Relaxed structures from a DFT study of the reaction O-H* + HfCp(NMe2)3 → O-Hf(NMe2)3* + CpH (first ligand exchange) on α-cristobalite SiO2(101) with 4.9 single silanols per nm²

They can include metastable forms and reference structures, such as a clean host or a free molecule. Learned potentials proposed many of the starting structures, and made any amorphous part.

A slab (C6H33HfN3O64Si32), relaxed in r2SCAN+rVV10 with the first 40 atoms held:
139
Lattice="12.8567 0 0 -2.0524 12.6918 0 0 0 27.5" pbc="T T F"
H 7.08 2.814 6
H 3.353 5.987 6
H -0.375 9.16 6
H 8.755 12.333 6
H 1.73 0.184 6.474
H 10.859 3.357 6.474
H 7.132 6.53 6.474
H 3.405 9.703 6.474
O 5.86 1.102 7.332
O 2.133 4.275 7.332
O 11.262 7.448 7.332
O 7.535 10.621 7.332
Si 6.589 2.542 7.355
Si 2.862 5.715 7.355
Si -0.866 8.888 7.355
Si 8.264 12.061 7.355
Si 2.254 0.295 7.843
O 9.267 0.518 7.773
Si 11.383 3.467 7.843
O 5.539 3.691 7.773
Si 7.656 6.64 7.843
O 1.812 6.864 7.773
Si 3.929 9.813 7.843
O 10.941 10.037 7.773
O 0 2.816 7.898
O 9.129 5.989 7.898
O 5.402 9.162 7.898
O 1.675 12.335 7.898
Si 5.232 0.017 8.345
O 2.383 1.84 8.29
Si 1.505 3.19 8.345
O 11.512 5.013 8.29
Si 10.634 6.363 8.345
O 7.785 8.186 8.29
Si 6.907 9.536 8.345
O 4.058 11.358 8.29
O 7.806 2.577 8.414
O 4.078 5.75 8.414
O 0.351 8.923 8.414
O 9.481 12.096 8.414
Si 1.65 8.064 8.847
Si 9.109 1.72 8.858
O 10.405 2.681 8.863
Si 5.375 4.892 8.864
O 6.68 5.847 8.861
O 2.953 9.02 8.864
Si 10.781 11.237 8.852
O -0.776 12.194 8.862
O 5.235 0.657 9.831
O 1.493 3.867 9.797
O 10.633 6.998 9.83
O 6.958 10.18 9.817
O 1.448 7.479 10.338
O 10.595 10.646 10.346
O 8.963 1.152 10.372
O 5.178 4.365 10.379
Si 0.812 3.669 11.239
O 5.415 8.548 11.198
Si 6.23 9.947 11.222
O 1.611 11.8 11.24
Si 4.492 0.503 11.26
O 0.004 2.258 11.25
O 9.107 5.394 11.26
Si 9.929 6.792 11.26
O -0.214 4.894 11.525
O 5.212 11.179 11.481
O 3.563 1.766 11.574
O 8.93 8.028 11.565
Si 9.377 1.4 11.924
Si 5.565 4.58 11.943
Si 1.87 7.762 11.873
Si 11.025 10.915 11.887
O 7.045 3.993 12.23
O 3.339 7.173 12.187
O 1.991 9.34 12.17
O -0.376 10.314 12.223
O -1.733 12.49 12.192
O 10.848 0.868 12.303
O 9.399 2.969 12.285
O 1.971 3.745 12.339
O 5.702 6.161 12.312
O 5.673 0.423 12.402
Si 12.43 1.211 12.421
Si 8.596 4.362 12.409
O 11.064 6.808 12.415
Si 4.887 7.545 12.367
O 7.344 9.978 12.395
Si 1.182 10.728 12.386
Si 4.975 12.277 12.632
Si -0.439 5.967 12.716
Si 8.691 9.133 12.726
O 8.289 0.566 12.82
Si 3.221 2.798 12.825
O 0.799 7.007 12.824
O 9.937 10.156 12.827
O 4.51 3.823 12.885
O 5.133 8.34 13.792
O 1.582 11.329 13.816
O -0.017 1.839 13.86
O 8.876 5.046 13.868
H 0.964 1.901 14.019
H 4.847 10.42 13.957
O 4.644 11.375 14.008
O 2.803 2.049 14.136
O -0.743 5.198 14.122
H 6.039 8.278 14.13
O 8.35 8.386 14.137
H 9.797 5.009 14.162
H -0.306 4.35 14.264
H 8.69 7.491 14.253
H 6.535 2.739 14.803
H -0.466 11.904 15.029
H 4.817 2.58 15.204
Hf 2.806 11.988 15.239
H 2.914 1.078 15.422
H 1.91 9.188 15.363
C 5.825 2.347 15.545
H 8.099 0.995 15.614
N 5.984 0.918 15.733
N 3.025 0.292 16.119
C -0.27 12.19 16.059
C 7.304 0.615 16.27
H 3.229 8.438 16.272
C 2.44 9.2 16.317
H 0.937 0.082 16.434
H 5.412 12.229 16.371
H 6.01 2.886 16.486
N 2.999 10.52 16.587
H -0.163 11.288 16.666
H 1.731 8.905 17.102
H 7.442 1.066 17.263
C 3.209 0.857 17.464
H 4.088 1.497 17.477
H 2.331 1.44 17.761
H 4.548 9.871 17.876
C 3.687 10.554 17.863
H 4.045 11.559 18.088
H 3.35 0.049 18.185
H 3.015 10.247 18.675

A slab (C6H33HfN3O64Si32), relaxed in r2SCAN+rVV10 with the first 40 atoms held:
139
Lattice="12.8567 0 0 -2.0524 12.6918 0 0 0 27.5" pbc="T T F"
H 7.08 2.814 6
H 3.353 5.987 6
H -0.375 9.16 6
H 8.755 12.333 6
H 1.73 0.184 6.474
H 10.859 3.357 6.474
H 7.132 6.53 6.474
H 3.405 9.703 6.474
O 5.86 1.102 7.332
O 2.133 4.275 7.332
O 11.262 7.448 7.332
O 7.535 10.621 7.332
Si 6.589 2.542 7.355
Si 2.862 5.715 7.355
Si -0.866 8.888 7.355
Si 8.264 12.061 7.355
Si 2.254 0.294 7.843
O 9.266 0.518 7.774
Si 11.383 3.467 7.843
O 5.539 3.691 7.774
Si 7.656 6.64 7.843
O 1.812 6.864 7.774
Si 3.929 9.813 7.843
O 10.942 10.037 7.774
O 0 2.816 7.898
O 9.129 5.989 7.898
O 5.402 9.162 7.898
O 1.675 12.335 7.898
Si 5.232 0.017 8.345
O 2.383 1.84 8.29
Si 1.505 3.19 8.345
O 11.512 5.013 8.29
Si 10.634 6.363 8.345
O 7.785 8.186 8.29
Si 6.907 9.536 8.345
O 4.058 11.358 8.29
O 7.806 2.577 8.414
O 4.078 5.75 8.414
O 0.351 8.923 8.414
O 9.48 12.096 8.414
Si 9.107 1.72 8.853
O 10.407 2.677 8.865
Si 5.378 4.892 8.853
O 6.68 5.849 8.863
Si 1.651 8.063 8.851
O 2.952 9.021 8.864
Si 10.78 11.238 8.853
O -0.776 12.194 8.864
O 5.229 0.685 9.813
O 1.524 3.826 9.825
O 10.658 7.002 9.825
O 6.909 10.186 9.825
O 1.47 7.456 10.337
O 10.577 10.662 10.349
O 8.935 1.143 10.355
O 5.199 4.32 10.353
O 9.197 5.342 11.243
O 5.478 8.51 11.242
O 1.725 11.712 11.203
Si 4.545 0.443 11.253
O 0.069 2.168 11.255
Si 0.857 3.586 11.27
Si 9.986 6.757 11.265
Si 6.26 9.926 11.274
O 3.549 1.651 11.632
O -0.164 4.799 11.592
O 8.969 7.966 11.597
O 5.229 11.112 11.659
Si 9.409 1.359 11.89
Si 5.666 4.533 11.89
Si 1.939 7.697 11.869
Si 11.079 10.859 11.878
O 3.409 7.086 12.146
O -0.309 10.24 12.091
O 10.873 0.752 12.171
O 7.136 3.919 12.15
O 2.064 9.267 12.19
O 5.745 0.467 12.347
O 9.512 2.924 12.268
O 5.795 6.1 12.262
Si 1.239 10.651 12.344
O -1.665 12.424 12.26
Si 12.43 1.118 12.394
O 2.004 3.617 12.404
Si 8.682 4.303 12.381
O 11.142 6.777 12.397
Si 4.954 7.471 12.379
O 7.431 9.956 12.389
Si -0.384 5.921 12.74
Si 8.751 9.089 12.744
Si 4.998 12.3 12.724
O 8.339 0.573 12.826
Si 3.332 2.77 12.8
O 4.612 3.767 12.839
O 0.882 6.925 12.825
O 10.028 10.076 12.835
O 8.914 4.984 13.846
O 5.184 8.16 13.841
O 1.547 11.299 13.765
O -0.177 1.782 13.861
H 0.737 1.762 14.181
O 3.009 2.116 14.231
H 9.823 4.949 14.173
O -0.724 5.203 14.163
H 6.098 8.148 14.159
O 8.395 8.368 14.162
O 4.608 11.673 14.203
H -0.308 4.352 14.34
H 8.758 7.488 14.313
H 4.912 10.78 14.415
H 6.399 1.531 14.477
H 3.726 1.671 14.806
H -0.434 12.327 15.036
H 5.804 2.895 15.401
C 6.047 1.826 15.461
Hf 2.424 11.705 15.493
N 4.871 1.059 15.874
H 2.016 8.856 15.947
H 3.657 8.197 16.007
H -1.296 11.233 16.126
C -0.531 12.022 16.08
H 6.878 1.718 16.171
N 3.499 10.265 16.438
C 2.972 8.912 16.479
H 1.139 0.191 16.65
N 0.741 11.554 16.601
H 5.542 9.747 16.68
H 4.09 2.726 16.924
C 4.336 1.67 17.098
C 4.764 10.387 17.127
H 5.124 11.419 17.099
H 3.434 1.154 17.422
H 2.791 8.582 17.512
H 5.068 1.637 17.916
H -0.121 10.269 18.039
C 0.614 11.084 17.963
H 4.68 10.093 18.183
H 1.573 10.717 18.332
H 0.275 11.885 18.637

A slab (C6H33HfN3O64Si32), relaxed in r2SCAN+rVV10 with the first 40 atoms held:
139
Lattice="12.8567 0 0 -2.0524 12.6918 0 0 0 27.5" pbc="T T F"
H 7.08 2.814 6
H 3.353 5.987 6
H -0.375 9.16 6
H 8.755 12.333 6
H 1.73 0.184 6.474
H 10.859 3.357 6.474
H 7.132 6.53 6.474
H 3.405 9.703 6.474
O 5.86 1.102 7.332
O 2.133 4.275 7.332
O 11.262 7.448 7.332
O 7.535 10.621 7.332
Si 6.589 2.542 7.355
Si 2.862 5.715 7.355
Si -0.866 8.888 7.355
Si 8.264 12.061 7.355
Si 2.254 0.295 7.843
O 9.267 0.518 7.773
Si 11.383 3.467 7.843
O 5.539 3.691 7.773
Si 7.656 6.64 7.843
O 1.812 6.864 7.773
Si 3.929 9.813 7.843
O 10.941 10.037 7.773
O 0 2.816 7.898
O 9.129 5.989 7.898
O 5.402 9.162 7.898
O 1.675 12.335 7.898
Si 5.232 0.017 8.345
O 2.383 1.84 8.29
Si 1.505 3.19 8.345
O 11.512 5.013 8.29
Si 10.634 6.363 8.345
O 7.785 8.186 8.29
Si 6.907 9.536 8.345
O 4.058 11.358 8.29
O 7.806 2.577 8.414
O 4.078 5.75 8.414
O 0.351 8.923 8.414
O 9.481 12.096 8.414
Si 5.379 4.892 8.846
Si 1.65 8.063 8.848
Si 9.106 1.718 8.857
O 10.407 2.676 8.863
O 6.679 5.85 8.863
O 2.952 9.019 8.865
Si 10.782 11.239 8.853
O -0.776 12.197 8.863
O 5.232 0.705 9.8
O 1.527 3.823 9.828
O 10.663 7 9.825
O 6.884 10.182 9.831
O 5.199 4.293 10.334
O 1.448 7.45 10.328
O 8.935 1.147 10.362
O 10.61 10.67 10.358
Si 4.57 0.447 11.244
O 0.059 2.159 11.243
O 9.196 5.344 11.24
O 1.761 11.705 11.184
Si 0.848 3.575 11.263
Si 9.989 6.758 11.263
O 5.478 8.541 11.305
Si 6.259 9.96 11.305
O 3.541 1.636 11.625
O -0.169 4.787 11.592
O 8.98 7.969 11.595
O 5.248 11.149 11.712
Si 9.392 1.358 11.905
Si 5.672 4.53 11.861
Si 1.943 7.674 11.853
Si -1.751 10.867 11.889
O 7.136 3.905 12.14
O 3.407 7.04 12.092
O -0.272 10.278 12.135
O 10.863 0.748 12.181
O 5.81 6.097 12.199
O 2.079 9.243 12.18
O 5.756 0.496 12.335
O 9.522 2.93 12.269
Si 1.296 10.65 12.334
O -1.663 12.433 12.288
Si 12.414 1.12 12.388
O 1.984 3.586 12.413
Si 8.679 4.3 12.373
O 11.146 6.771 12.396
Si 4.942 7.448 12.376
O 7.467 9.973 12.384
Si -0.383 5.913 12.738
Si 8.772 9.094 12.745
Si 3.339 2.77 12.774
O 4.602 3.781 12.813
O 0.886 6.913 12.823
O 10.061 10.071 12.84
Si 4.989 12.308 12.825
O 8.335 0.602 12.862
O 8.892 4.991 13.84
O 1.658 11.293 13.751
O -0.185 1.804 13.855
O 5.079 8.018 13.888
H 0.746 1.888 14.105
H 6.262 2.007 14.129
O 3.054 2.119 14.226
H 9.802 4.973 14.169
O -0.713 5.19 14.163
H 8.691 7.439 14.247
H 5.956 8.286 14.185
O 8.454 8.37 14.169
H -0.364 4.301 14.288
O 4.578 11.75 14.269
H 3.822 1.812 14.821
H 0.155 12.524 14.958
H 3.217 9.25 15.121
C 6.159 2.145 15.202
Hf 2.833 11.932 15.243
H 5.892 3.197 15.37
H 0.212 10.218 15.447
H 7.135 1.965 15.669
N 5.129 1.259 15.752
N 0.422 12.267 15.907
H -1.254 10.962 16.117
C 3.204 9.26 16.217
C -0.16 10.937 16.173
H 2.389 8.599 16.546
H 4.157 8.818 16.534
H 2.232 1.562 16.57
H 0.773 0.559 16.715
N 3.041 10.61 16.736
C 1.864 0.566 16.807
C 4.921 1.587 17.16
H 0.137 10.616 17.171
H 4.465 2.58 17.282
H 4.264 0.864 17.646
H 5.872 1.594 17.71
H 2.119 0.325 17.84
C 3.042 10.651 18.176
H 2.921 11.672 18.542
H 2.23 10.04 18.599
H 3.985 10.262 18.587
